Relaxed point defects in Sr2Ti3O8 (C2/m)

Each is one defect in a periodic cell, named by the atoms that it adds and removes. Nearby atoms may have rearranged, and its site needn't be the most stable one. Unless it was free, the lattice is the bulk crystal's, which may come from another functional.

Hg in place of one Ti atom (HgO40Sr10Ti14), loosely relaxed in r2SCAN:
65
Lattice="-7.6231 -3.0688 4.8002 2.3367 -3.0688 9.6205 -5.861 9.2065 -0.0067" pbc="T T T"
O -1.373 1.321 0.383
O -5.428 3.066 1.916
O -5.495 6.105 2.253
Ti -6.635 4.643 2.388
Ti -6.905 7.487 2.421
O -8.006 5.981 2.52
O -2.067 3.149 2.551
O -2.434 -0.476 2.98
Sr -9.953 6.157 3.941
Sr -4.063 3.032 3.995
O -6.273 4.376 4.245
O -6.344 -1.773 4.269
O -0.435 -1.373 4.257
O -6.288 1.731 4.251
Ti -1.844 -0.154 4.817
Ti -7.652 3.064 4.769
O -3.109 1.266 5.313
O -8.98 4.422 5.314
O -3.107 4.8 5.323
O -3.136 -1.403 5.423
O -8.897 1.739 5.363
Sr -5.293 -0.023 5.599
Sr -11.138 3.049 5.626
Sr -5.317 6.11 5.614
O -7.231 -3.115 6.724
O -1.349 -0.04 6.703
O -7.236 3.198 6.727
Hg -8.48 -1.533 7.123
Ti -2.596 4.466 7.102
O -7.266 6.138 7.074
Ti -2.645 1.578 7.172
Ti -8.53 4.688 7.182
Ti -2.635 -1.654 7.282
O -6.897 0.481 7.278
Ti -8.324 1.513 7.252
O -3.866 3.042 7.3
O -3.903 -3.051 7.413
O -3.895 0.013 7.684
O -9.819 3.177 7.699
O -3.993 6.063 7.69
Sr -5.888 -3.089 8.833
Sr -0.002 0.069 8.778
Sr -5.831 3.031 8.751
O -2.175 1.353 9.038
O -8.098 -1.747 9.111
O -2.164 -1.32 9.098
O -8.073 4.444 9.084
O -8.099 1.826 9.152
Ti -3.522 6.007 9.482
Ti -3.528 0.017 9.593
Ti -9.403 3.155 9.582
O -4.831 -1.34 10.141
O -4.812 1.327 10.126
O -10.778 4.412 10.188
O -4.874 4.761 10.168
Sr -7.014 0.05 10.345
Sr -1.207 -3.07 10.436
O -9.035 3.089 11.547
O -9.001 -0.021 11.781
O -3.172 -3.091 11.884
Ti -4.393 -4.5 12.026
Ti -4.432 -1.613 12.022
O -5.655 -3.056 12.168
O -5.7 -0.059 12.483
O -9.809 1.689 13.85

Hg in place of one Ti atom (HgO40Sr10Ti14, charge +2), relaxed in r2SCAN:
65
Lattice="-7.6231 -3.0688 4.8002 2.3367 -3.0688 9.6205 -5.861 9.2065 -0.0067" pbc="T T T"
O -1.375 1.374 0.584
O -5.456 3.116 1.924
O -5.491 6.139 2.291
Ti -6.694 4.666 2.368
O -2.153 3.066 2.525
O -7.992 6.148 2.503
Ti -6.766 7.541 2.516
O -2.188 -0.004 2.921
Sr -4.107 3.06 3.992
Sr -9.919 6.127 3.954
O -6.245 -1.694 4.214
O -6.323 4.403 4.248
O -0.434 -1.33 4.286
O -6.295 1.733 4.254
Ti -1.861 0.006 4.832
Ti -7.621 3.072 4.79
O -8.958 1.726 5.328
O -8.953 4.4 5.34
O -3.078 4.799 5.315
O -3.114 -1.336 5.357
O -3.102 1.341 5.352
Sr -11.148 3.05 5.644
Sr -5.308 6.119 5.566
Sr -5.305 0.035 5.656
O -1.386 0.008 6.743
O -7.214 3.021 6.707
O -7.257 -3.071 6.797
O -7.258 6.139 7.034
O -7.269 -0.005 7.089
Ti -2.603 4.456 7.077
Ti -2.616 -1.633 7.229
Ti -8.485 1.481 7.156
Ti -8.527 4.704 7.179
Ti -8.541 -1.388 7.332
Ti -2.655 1.585 7.251
O -3.871 3.074 7.32
O -3.884 -3.067 7.373
O -3.886 6.139 7.61
O -3.928 0.046 7.701
O -9.756 3.064 7.666
Sr -5.834 -3.053 8.84
Sr 0.007 0.021 8.764
Sr -5.837 3.036 8.752
O -8.028 4.405 9.049
O -8.062 -1.73 9.094
O -2.188 -1.33 9.069
O -2.185 1.344 9.08
O -8.041 1.729 9.056
Ti -3.52 -0.003 9.617
Ti -9.282 3.064 9.575
O -10.71 4.4 10.119
O -4.82 -1.334 10.159
O -4.849 1.336 10.153
O -4.897 4.762 10.193
Sr -7.037 0.013 10.416
Sr -1.223 -3.061 10.451
O -8.954 3.08 11.487
Ti -4.37 -4.477 11.888
O -3.149 -3.079 11.903
O -8.99 0.003 11.883
Ti -4.45 -1.602 12.038
O -5.65 -3.071 12.115
O -5.685 -0.043 12.483
O -9.767 1.695 13.824
Hg -11.146 3.069 14.41

Hg in place of one Ti atom (HgO40Sr10Ti14, charge +1, atomic moments summing to 0.9 μB), loosely relaxed in r2SCAN:
65
Lattice="-7.6231 -3.0688 4.8002 2.3367 -3.0688 9.6205 -5.861 9.2065 -0.0067" pbc="T T T"
O -1.382 1.368 0.616
O -5.452 3.107 1.925
O -5.468 6.146 2.343
Ti -6.699 4.683 2.388
O -2.136 3.073 2.546
O -7.972 6.142 2.548
Ti -6.737 7.572 2.543
O -2.226 -0.015 2.954
Sr -9.934 6.141 3.941
Sr -4.106 3.028 3.982
O -6.258 -1.687 4.176
O -6.314 1.703 4.242
O -0.467 -1.328 4.346
O -6.3 4.368 4.254
Ti -1.874 0.003 4.844
Ti -7.624 3.063 4.785
O -8.961 1.72 5.325
O -8.952 4.405 5.328
O -3.03 4.774 5.257
O -3.144 -1.341 5.382
O -3.139 1.327 5.373
Sr -5.289 6.107 5.514
Sr -11.156 3.065 5.633
Sr -5.317 0.013 5.657
O -7.199 3.021 6.687
O -1.407 0 6.764
O -7.282 -3.065 6.957
O -7.253 6.151 7.013
O -7.26 -0.02 7.104
Ti -2.633 4.486 7.061
Ti -2.619 -1.637 7.236
Ti -8.492 1.464 7.16
Ti -2.65 1.604 7.247
Ti -8.524 4.707 7.172
Ti -8.512 -1.418 7.346
O -3.883 3.09 7.303
O -3.889 -3.081 7.394
O -3.86 6.135 7.45
O -9.736 3.071 7.643
O -3.943 0.048 7.721
Sr 0.014 0.003 8.775
Sr -5.826 3.056 8.75
Sr -5.854 -3.037 8.893
O -8.004 1.742 9.035
O -7.998 4.411 9.026
O -2.191 -1.336 9.08
O -2.181 1.35 9.083
O -8.112 -1.705 9.15
Ti -3.518 0.006 9.624
Ti -9.269 3.066 9.562
O -10.676 4.397 10.06
O -4.842 -1.299 10.154
O -4.829 1.366 10.165
O -4.883 4.756 10.231
Sr -7.036 0.042 10.424
Sr -1.206 -3.072 10.465
O -8.916 3.09 11.453
Ti -4.399 -4.507 11.862
O -3.168 -3.072 11.858
O -9.007 -0.003 11.861
Ti -4.446 -1.619 12.019
O -5.674 -3.078 12.065
O -5.689 -0.035 12.482
O -9.759 1.701 13.791
Hg -11.144 3.069 14.411

Hg in place of one Ti atom (HgO40Sr10Ti14, charge -2), loosely relaxed in r2SCAN:
65
Lattice="-7.6231 -3.0688 4.8002 2.3367 -3.0688 9.6205 -5.861 9.2065 -0.0067" pbc="T T T"
O -1.344 1.23 0.347
O -5.465 2.994 1.915
O -5.478 5.992 2.249
O -2.354 3.535 2.43
Ti -6.734 4.639 2.367
Ti -6.737 7.502 2.38
O -8.003 5.987 2.487
O -2.326 -0.468 2.962
Sr -9.929 6.206 3.926
Sr -4.091 3.084 3.998
O -6.27 4.402 4.246
O -6.316 -1.77 4.32
O -0.392 -1.414 4.265
O -6.296 1.755 4.266
Ti -1.758 -0.088 4.762
Ti -7.638 3.135 4.793
O -3.082 1.289 5.289
O -8.926 1.838 5.292
O -8.966 4.497 5.314
O -3.1 4.845 5.317
O -3.097 -1.368 5.412
Sr -5.289 0.023 5.616
Sr -11.162 3.11 5.647
Sr -5.298 6.103 5.649
O -7.04 -3.567 6.618
O -7.232 3.271 6.708
O -1.357 -0.016 6.751
O -7.233 6.191 7.096
Ti -2.613 -1.601 7.242
Hg -8.462 -1.362 7.178
O -7.023 0.523 7.193
Ti -8.526 1.563 7.216
Ti -2.601 1.594 7.166
Ti -2.655 4.499 7.156
Ti -8.517 4.738 7.201
O -3.886 3.044 7.287
O -3.883 -3.001 7.408
O -3.916 -0.009 7.691
O -9.8 3.289 7.7
O -3.913 6.04 7.683
Sr -5.875 2.99 8.728
Sr -5.882 -3.115 8.775
Sr -0.008 0.044 8.874
O -2.165 -1.314 9.124
O -2.203 1.367 9.052
O -8.138 1.825 9.144
O -8.039 4.469 9.097
O -8.009 -1.831 9.228
Ti -3.525 -0.023 9.598
Ti -9.38 3.169 9.631
Ti -3.518 6.02 9.627
O -4.857 -1.371 10.146
O -4.842 1.299 10.108
O -4.898 4.714 10.124
O -10.781 4.444 10.217
Sr -7.035 0.036 10.355
Sr -1.16 -3.067 10.463
O -8.989 3.137 11.531
O -9.015 -0.035 11.769
O -3.175 -3.096 11.911
Ti -4.408 -1.612 12.034
Ti -4.439 -4.515 12.078
O -5.663 -3.067 12.234
O -5.7 -0.03 12.477
O -9.748 1.686 13.768

Hg in place of one Ti atom (HgO80Sr20Ti29, charge -1, atomic moments summing to 0.9 μB), loosely relaxed in r2SCAN:
130
Lattice="9.9599 6.1377 4.8202 -7.6231 9.2065 4.8002 -1.7621 -12.2754 4.8069" pbc="T T T"
O 0.644 -0.482 1.814
O 0.387 -3.21 2.259
O 0.434 3.335 2.336
Ti -0.914 -4.577 2.385
Ti -0.785 -1.713 2.386
Hg -0.888 1.591 2.448
O -2.442 3.535 2.403
O -2.223 -0.208 2.917
O 3.7 3.073 2.887
Sr 1.763 -0.039 4.018
Sr -4.122 3.093 4.033
Sr 1.743 6.129 3.987
O -0.399 -4.813 4.246
O -6.245 7.81 4.153
O -0.415 -7.473 4.27
O -0.415 -1.396 4.263
O 5.439 1.741 4.276
O 5.433 4.403 4.273
O -0.514 4.863 4.305
O -0.371 1.271 4.471
Ti -1.733 -6.101 4.827
Ti 4.11 -3.08 4.828
Ti 4.101 3.062 4.812
Ti -1.754 6.214 4.819
Ti -7.586 9.091 4.803
Ti -1.766 -0.077 4.851
O -3.059 -7.388 5.296
O -3.07 -4.736 5.333
O -3.073 1.321 5.325
O 2.775 1.729 5.349
O 2.782 4.41 5.339
O 8.617 4.751 5.349
O 2.764 7.851 5.338
O 2.789 -4.421 5.366
O 2.767 -1.751 5.371
O -3.103 -1.349 5.378
O -3.122 4.861 5.362
O -3.116 7.525 5.395
Sr 0.547 -9.211 5.621
Sr 0.572 -3.109 5.643
Sr -5.294 -0.006 5.625
Sr 6.432 -0.01 5.625
Sr 0.581 3.134 5.604
Sr 6.466 6.115 5.606
Sr -5.313 6.181 5.638
O -1.342 -5.995 6.727
O -7.208 2.992 6.707
O 4.506 3.069 6.731
O -1.367 6.178 6.747
O 4.472 9.181 6.745
O 4.518 -3.069 6.757
O -1.367 -0.019 6.753
O -1.404 3.094 7.038
O 4.473 6.13 7.044
O 4.475 -6.138 7.084
O -1.375 -3.007 7.111
O -7.255 -0.041 7.086
O 4.464 -0.002 7.068
O -1.39 9.224 7.08
Ti -2.767 -7.693 7.211
Ti 3.213 -7.573 7.232
Ti 3.236 -4.688 7.232
Ti -2.633 -4.487 7.201
Ti 3.22 -1.447 7.228
Ti 3.21 1.444 7.214
Ti -2.641 1.645 7.19
Ti -2.658 4.54 7.187
Ti 3.229 4.693 7.202
Ti 3.22 7.572 7.201
Ti -2.646 7.788 7.236
Ti -2.642 10.667 7.209
Ti 3.214 10.805 7.215
Ti -2.648 -1.617 7.259
O 7.836 2.985 7.328
O -3.899 3.078 7.318
O 1.966 6.119 7.347
O 1.977 -6.126 7.386
O -3.894 -3.027 7.375
O 1.968 -0.004 7.365
O -3.881 9.24 7.402
O -3.934 -5.96 7.693
O 1.941 -3.084 7.699
O -3.938 0.034 7.697
O 7.81 -0.025 7.691
O 1.939 3.076 7.682
O -3.934 6.153 7.711
O 1.924 9.167 7.69
Sr -5.856 -3.07 8.788
Sr -0.001 -0.011 8.813
Sr -5.852 3.073 8.781
Sr 5.881 3.096 8.782
Sr 0.006 6.124 8.806
Sr 0.006 12.245 8.799
Sr 5.865 -3.034 8.866
O -2.177 -4.763 9.099
O 3.68 -4.403 9.092
O -8.044 -1.79 9.084
O 3.65 -1.726 9.087
O -2.212 -1.309 9.111
O -2.2 1.362 9.055
O 3.676 1.739 9.065
O 3.671 4.416 9.068
O -2.195 4.8 9.067
O -2.191 7.47 9.094
O 3.669 7.84 9.067
O 3.645 10.539 9.081
Ti 2.331 -3.081 9.624
Ti -3.543 0.034 9.617
Ti 2.346 3.08 9.615
Ti 2.333 9.162 9.619
O 6.896 -4.864 10.019
O 1.009 1.735 10.11
O 1.004 10.488 10.126
O 0.994 -1.759 10.15
O -4.856 -1.326 10.157
O -4.872 1.354 10.165
O 1.006 4.401 10.174
O 1.001 7.828 10.173
Sr -1.188 -3.054 10.433
Sr 4.683 0.004 10.433
Sr -1.19 3.069 10.426
O -3.121 0.029 11.537
O 2.759 3.052 11.519
O 2.69 -0.05 11.816
Ti 1.452 1.411 11.964
Ti 1.457 7.555 12.043
O 0.194 -0.026 12.129
Ti 1.447 4.661 12.051
O 0.209 6.101 12.204
O 0.195 2.996 12.485

Sc in place of one Ti atom (O40ScSr10Ti14, charge +1), loosely relaxed in r2SCAN:
65
Lattice="-7.6231 -3.0688 4.8002 2.3367 -3.0688 9.6205 -5.861 9.2065 -0.0067" pbc="T T T"
O -1.402 1.24 0.325
O -5.451 3.053 1.944
Sc -1.02 1.55 2.24
O -5.465 6.148 2.362
Ti -6.68 7.604 2.378
O -2.215 3.185 2.541
Ti -6.743 4.719 2.518
O -7.957 6.138 2.66
O -2.184 -0.024 2.922
Sr -4.112 3.055 4.041
Sr -10.028 6.015 3.958
O -6.335 -1.795 4.252
O -0.377 -1.116 4.29
O -6.286 1.72 4.294
O -6.281 4.399 4.32
Ti -1.997 -0.249 4.85
Ti -7.631 3.027 4.857
O -3.21 -1.458 5.339
O -3.038 1.271 5.277
O -3.102 4.825 5.311
O -8.919 1.692 5.355
O -8.977 4.367 5.351
Sr -5.314 -0.047 5.6
Sr -11.202 3.052 5.621
Sr -5.295 6.229 5.557
O -7.221 -3.188 6.642
O -1.411 -0.069 6.703
O -7.236 3.1 6.744
O -7.254 6.149 7.043
Ti -2.733 4.478 7.143
O -7.172 0.056 7.17
Ti -2.625 1.588 7.195
O -3.923 2.996 7.247
Ti -8.45 4.706 7.175
Ti -8.693 1.55 7.286
O -3.869 -3.089 7.391
Ti -2.673 -1.632 7.367
O -3.949 6.026 7.622
O -3.942 -0.068 7.706
O -9.818 3.051 7.682
O -7.134 -0.879 8.318
Sr -5.854 3.022 8.748
Sr -5.802 -3.018 8.754
Sr -0.02 0.011 8.787
O -2.222 1.329 9.046
O -8.054 4.398 9.043
O -2.21 -1.358 9.125
O -8.075 1.748 9.089
Ti -3.569 6.05 9.537
Ti -3.591 0.053 9.68
Ti -9.368 3.115 9.667
O -4.866 -1.313 10.206
O -4.842 1.373 10.207
O -10.697 4.445 10.161
O -4.891 4.716 10.18
Sr -1.224 -3.133 10.433
Sr -7.031 0.113 10.537
O -8.973 3.055 11.516
O -9.05 -0.064 11.815
O -3.163 -3.08 11.915
Ti -4.424 -4.477 12.033
Ti -4.392 -1.599 12.053
O -5.652 -3.059 12.191
O -5.666 0.014 12.542
O -9.87 1.644 13.808

Sc in place of one Ti atom (O40ScSr10Ti14, atomic moments summing to 0.8 μB), loosely relaxed in r2SCAN:
65
Lattice="-7.6231 -3.0688 4.8002 2.3367 -3.0688 9.6205 -5.861 9.2065 -0.0067" pbc="T T T"
O -1.436 1.381 0.622
O -5.45 3.038 1.92
O -5.489 6.151 2.282
Ti -6.753 4.687 2.41
Ti -6.732 7.591 2.423
O -2.134 3.102 2.598
O -7.97 6.108 2.596
O -2.213 0.012 2.935
Sr -4.112 3.035 3.994
Sr -9.918 6.149 3.966
O -6.197 -1.705 4.165
O -0.455 -1.333 4.322
O -6.308 1.702 4.252
O -6.271 4.371 4.265
Ti -1.751 -0.007 4.825
Ti -7.601 3.055 4.813
O -8.95 1.722 5.34
O -8.942 4.404 5.334
O -3.052 4.787 5.279
O -3.125 -1.317 5.378
O -3.132 1.323 5.384
Sr -11.141 3.072 5.627
Sr -5.279 6.117 5.574
Sr -5.312 -0.006 5.65
O -7.186 3.057 6.699
O -7.275 -3.071 6.833
O -1.384 -0.007 6.758
O -7.258 6.154 7.035
O -7.27 -0.032 7.072
Ti -2.628 4.546 7.143
Ti -2.631 -1.621 7.223
Ti -8.537 -1.465 7.24
Ti -8.496 1.433 7.194
Ti -2.66 1.63 7.226
Ti -8.517 4.698 7.181
O -3.879 3.103 7.345
O -3.89 -3.074 7.368
O -3.875 6.126 7.57
O -3.952 0.014 7.715
O -9.757 3.08 7.654
Sr -5.867 -3.046 8.829
Sr -0.001 0.01 8.795
Sr -5.851 3.06 8.776
O -8.019 1.744 9.041
O -8.026 4.403 9.037
O -8.094 -1.72 9.129
O -2.2 -1.332 9.082
O -2.198 1.351 9.088
Sc 2.315 -3.072 9.619
Ti -3.517 0.005 9.617
Ti -9.355 3.082 9.584
O -10.691 4.401 10.088
O -4.873 -1.313 10.15
O -4.835 1.358 10.171
O -4.944 4.746 10.24
Sr -1.211 -3.078 10.446
Sr -7.035 0.028 10.414
O -8.927 3.061 11.475
O -3.183 -3.049 11.822
O -9.023 -0.032 11.821
Ti -4.421 -4.521 11.967
Ti -4.413 -1.61 11.999
O -5.664 -3.09 12.132
O -5.688 0.007 12.491
O -9.7 1.707 13.778

Sc in place of one Ti atom (O40ScSr10Ti14, charge +3), loosely relaxed in r2SCAN:
65
Lattice="-7.6231 -3.0688 4.8002 2.3367 -3.0688 9.6205 -5.861 9.2065 -0.0067" pbc="T T T"
O -1.433 1.238 0.396
O -5.448 3.056 1.937
Sc -1.074 1.445 2.306
O -5.449 6.131 2.385
Ti -6.7 7.558 2.413
Ti -6.703 4.711 2.456
O -7.95 6.098 2.653
O -2.256 -0.108 2.923
Sr -10.042 6.034 3.866
Sr -4.113 2.96 4.02
O -6.411 -1.78 4.24
O -0.421 -1.14 4.288
O -6.324 1.674 4.295
O -6.282 4.35 4.309
Ti -7.548 3.009 4.765
Ti -2.082 -0.375 4.875
O -3.223 4.818 5.246
O -3.029 1.188 5.255
O -8.992 4.406 5.328
O -3.275 -1.58 5.432
O -8.946 1.667 5.412
Sr -11.224 3.049 5.61
Sr -5.446 6.194 5.628
Sr -5.427 -0.1 5.776
O -7.268 -3.205 6.667
O -1.414 -0.155 6.692
O -7.243 3.121 6.698
Ti -2.47 1.604 7.095
O -3.809 2.941 7.101
Ti -8.512 4.653 7.068
Ti -8.614 1.646 7.215
Ti -2.721 4.498 7.177
O -7.268 6.043 7.225
Ti -2.709 -1.694 7.442
O -3.865 -3.186 7.582
O -3.917 -0.158 7.743
O -9.547 0.145 7.666
O -6.889 0.672 7.695
O -9.816 3.101 7.674
O -4.082 5.833 7.681
O -6.921 -0.79 7.882
Sr -5.589 3.062 8.583
Sr -5.883 -2.95 8.763
Sr -0.006 -0.007 8.763
O -2.176 1.345 8.972
O -7.927 3.952 9.138
O -2.174 -1.354 9.186
O -7.905 2.464 9.198
Ti -3.512 0.075 9.628
Ti -3.643 6.014 9.551
Ti -9.791 3.153 9.667
O -4.894 -1.258 10.174
O -4.759 1.424 10.179
O -10.888 4.498 10.169
O -4.892 4.688 10.193
Sr -6.96 0.245 10.303
Sr -1.231 -3.252 10.362
O -9.177 3.087 11.497
O -8.951 -0.03 11.686
O -3.173 -3.074 11.841
Ti -4.451 -1.559 11.969
Ti -4.393 -4.402 12.081
O -5.664 -3.026 12.177
O -5.69 -0.01 12.489
O -9.86 1.633 13.784

Sc in place of one Ti atom (O40ScSr10Ti14, charge +2, atomic moments summing to 0.9 μB), loosely relaxed in r2SCAN:
65
Lattice="-7.6231 -3.0688 4.8002 2.3367 -3.0688 9.6205 -5.861 9.2065 -0.0067" pbc="T T T"
O -1.427 1.243 0.343
O -5.471 3.061 1.938
Sc -1.096 1.511 2.228
O -5.467 6.15 2.37
Ti -6.691 7.594 2.393
Ti -6.744 4.713 2.505
O -2.175 3.17 2.561
O -7.952 6.147 2.668
O -2.206 -0.03 2.928
Sr -4.107 3.074 4.031
Sr -10.017 6.021 3.975
O -6.343 -1.782 4.268
O -0.364 -1.099 4.294
O -6.3 1.724 4.293
O -6.297 4.392 4.322
Ti -7.637 3.03 4.842
Ti -1.987 -0.256 4.866
O -3.2 -1.463 5.342
O -3.004 1.288 5.259
O -3.086 4.818 5.323
O -8.951 1.692 5.353
O -8.98 4.37 5.359
Sr -5.253 -0.031 5.532
Sr -11.225 3.055 5.589
Sr -5.295 6.211 5.562
O -7.245 -3.127 6.671
O -1.407 -0.069 6.714
O -7.275 3.06 6.749
O -7.245 6.153 7.058
Ti -2.632 1.59 7.194
O -3.924 2.997 7.236
Ti -2.719 4.471 7.155
Ti -8.444 4.726 7.166
O -7.038 0.103 7.265
Ti -8.765 1.629 7.269
O -3.869 -3.087 7.37
Ti -2.675 -1.626 7.359
O -3.936 6.054 7.633
O -3.95 -0.048 7.686
O -9.872 3.055 7.693
O -6.995 -0.889 8.185
Sr -5.854 3.022 8.74
Sr -5.753 -3.07 8.771
Sr -0.031 0.014 8.784
O -2.243 1.327 9.044
O -8.065 4.373 9.031
O -2.233 -1.355 9.124
O -8.066 1.705 9.052
Ti -3.57 6.043 9.538
Ti -3.604 0.052 9.664
Ti -9.358 3.103 9.708
O -4.888 -1.318 10.202
O -4.862 1.372 10.211
O -10.679 4.419 10.172
O -4.867 4.715 10.19
Sr -1.254 -3.151 10.414
Sr -7.026 0.086 10.531
O -8.951 3.028 11.533
O -9.04 -0.056 11.841
O -3.166 -3.076 11.931
Ti -4.395 -1.6 12.046
Ti -4.434 -4.475 12.058
O -5.661 -3.066 12.176
O -5.691 0.01 12.537
O -9.875 1.657 13.822

Sc in place of one Ti atom (O80ScSr20Ti29, charge -1), relaxed in r2SCAN:
130
Lattice="9.9599 6.1377 4.8202 -7.6231 9.2065 4.8002 -1.7621 -12.2754 4.8069" pbc="T T T"
O 0.436 -0.104 1.896
O 0.376 -3.099 2.255
O 0.424 3.215 2.305
Ti -0.87 -4.52 2.4
Ti -0.875 -1.634 2.401
Sc -0.876 1.603 2.405
O -2.179 3.21 2.511
O -2.183 -0.106 2.91
O 3.699 3.066 2.891
Sr 1.764 -0.03 4.021
Sr -4.086 3.078 3.999
Sr 1.758 6.132 3.999
O -6.275 7.842 4.213
O -0.424 -7.468 4.265
O -0.407 -4.803 4.252
O -0.422 -1.385 4.282
O 5.435 1.73 4.276
O 5.436 4.396 4.272
O -0.457 4.841 4.3
O -0.4 1.275 4.388
Ti -1.76 -6.113 4.817
Ti 4.105 -3.074 4.82
Ti -1.714 -0.02 4.821
Ti 4.104 3.06 4.814
Ti 9.927 6.117 4.808
Ti -1.762 6.168 4.801
O -3.072 -7.429 5.331
O -3.083 -4.763 5.34
O 2.777 4.402 5.349
O 2.782 -4.417 5.366
O 2.766 -1.746 5.374
O -3.104 -1.345 5.388
O -3.084 1.332 5.353
O 2.781 1.722 5.357
O -3.103 4.824 5.355
O 8.626 4.757 5.351
O -3.11 7.497 5.374
O 2.771 7.862 5.351
Sr 0.564 -9.206 5.618
Sr 0.57 -3.102 5.646
Sr -5.282 -0.001 5.614
Sr 6.44 -0.001 5.628
Sr 0.576 3.083 5.609
Sr -5.296 6.15 5.614
Sr 6.442 6.117 5.616
O -1.345 -6.041 6.728
O 4.512 -3.072 6.749
O -7.2 3.042 6.717
O 4.51 3.068 6.737
O -1.369 6.16 6.746
O 4.501 9.191 6.74
O -1.376 -0.011 6.767
O 4.475 -6.144 7.076
O -1.389 -3.038 7.098
O -7.25 -0.01 7.064
O 4.472 -0.005 7.075
O -1.398 3.08 7.058
O 4.468 6.133 7.06
O -1.394 9.211 7.073
Ti -2.641 -7.755 7.217
Ti 3.216 -7.586 7.222
Ti 3.235 -4.698 7.227
Ti -2.641 -4.5 7.218
Ti -2.654 -1.618 7.222
Ti 3.222 -1.447 7.229
Ti 3.223 1.442 7.221
Ti -2.645 1.627 7.199
Ti -2.646 4.522 7.201
Ti 3.221 4.691 7.212
Ti 3.22 7.577 7.214
Ti -2.646 7.766 7.219
Ti -2.648 10.652 7.209
Ti 3.227 10.824 7.214
O -3.894 3.078 7.347
O 1.977 -6.134 7.38
O -3.898 -3.055 7.375
O 1.975 -0.003 7.375
O 7.834 3.031 7.355
O 1.968 6.13 7.358
O -3.892 9.218 7.379
O -3.938 -6.039 7.703
O 1.941 -3.075 7.703
O -3.948 0.022 7.702
O 7.806 -0.006 7.697
O 1.94 3.066 7.688
O -3.938 6.146 7.703
O 1.935 9.189 7.695
Sr -5.864 -3.069 8.802
Sr 5.871 -3.048 8.835
Sr -0.002 -0.007 8.818
Sr -5.85 3.068 8.799
Sr 5.878 3.098 8.806
Sr 0.005 6.139 8.81
Sr 0.009 12.249 8.795
O -2.189 -4.779 9.094
O 3.676 -4.407 9.088
O -8.056 -1.75 9.059
O 3.665 -1.729 9.09
O -2.21 -1.323 9.106
O -2.201 1.346 9.075
O 3.682 1.739 9.073
O 3.668 4.413 9.071
O -2.192 4.803 9.072
O -2.196 7.474 9.089
O 3.675 7.858 9.072
O 3.67 10.54 9.075
Ti 2.34 -3.077 9.625
Ti -3.524 0.01 9.613
Ti 2.339 3.068 9.62
Ti 2.344 9.192 9.623
O 6.853 -4.861 10.044
O 1.018 1.732 10.134
O 1.021 10.525 10.149
O 1.008 -1.746 10.157
O -4.859 -1.336 10.163
O -4.865 1.344 10.167
O 1.013 4.404 10.156
O 1.012 7.86 10.164
Sr -1.188 -3.06 10.433
Sr 4.689 0.012 10.435
Sr -1.186 3.068 10.418
O -3.123 0.009 11.542
O 2.759 3.063 11.531
O 2.71 -0.026 11.851
Ti 1.466 1.436 12.011
Ti 1.459 4.685 12.029
Ti 1.462 7.579 12.034
O 0.211 -0.014 12.148
O 0.213 6.128 12.174
O 0.195 3.031 12.465

Cu in place of one Sr atom (CuO40Sr9Ti15, charge -1), loosely relaxed in r2SCAN:
65
Lattice="-7.6231 -3.0688 4.8002 2.3367 -3.0688 9.6205 -5.861 9.2065 -0.0067" pbc="T T T"
O -1.356 1.342 0.502
O -5.445 3.059 1.922
O -5.526 6.14 2.246
Ti -6.836 4.707 2.39
Ti -6.685 7.625 2.389
O -2.164 3.071 2.507
O -8.025 6.13 2.474
O -2.257 0 2.851
Sr -4.108 3.088 3.998
Sr -9.964 6.134 3.96
O -0.634 -1.383 4.246
O -6.297 -1.752 4.258
O -6.284 1.76 4.28
O -6.323 4.447 4.258
Ti -1.86 -0.008 4.739
Ti -7.606 3.09 4.814
O -8.953 1.738 5.335
O -8.978 4.41 5.342
O -3.117 4.841 5.333
O -3.204 -1.341 5.377
O -3.203 1.324 5.362
Sr -5.237 6.285 5.516
Sr -5.351 -0.015 5.649
Sr -11.168 3.114 5.639
O -7.311 -3.078 6.726
O -1.408 0.015 6.704
O -7.206 3.103 6.709
O -7.26 6.159 6.991
O -7.287 -0.021 7.092
Ti -2.683 -1.61 7.196
Ti -8.464 -1.495 7.213
Ti -8.59 1.42 7.196
Ti -2.666 1.594 7.178
Ti -2.616 4.492 7.194
Ti -8.456 4.702 7.187
O -3.886 -3.092 7.435
O -3.884 3.08 7.356
O -3.933 0.028 7.708
O -9.783 3 7.685
O -3.954 6.189 7.656
Sr -0.008 0.018 8.78
Sr -5.864 3.014 8.794
O -8.024 4.388 9.046
O -8.25 -1.709 9.061
O -2.171 -1.322 9.06
O -2.187 1.358 9.083
O -8.057 1.701 9.082
Cu -4.752 -3.054 9.153
Ti 2.252 -3.064 9.567
Ti -3.472 0.018 9.634
Ti -9.357 3.041 9.605
O -4.797 -1.407 10.144
O -4.868 1.29 10.146
O -10.649 4.48 10.121
O -4.882 4.799 10.1
Sr -6.999 -0.149 10.32
Sr -1.196 -3.062 10.41
O -8.981 3.056 11.526
O -9.023 -0.015 11.789
O -3.13 -3.062 11.908
Ti -4.398 -4.504 12.028
Ti -4.376 -1.614 12.031
O -5.618 -3.054 12.227
O -5.697 0.005 12.481
O -9.843 1.724 13.839
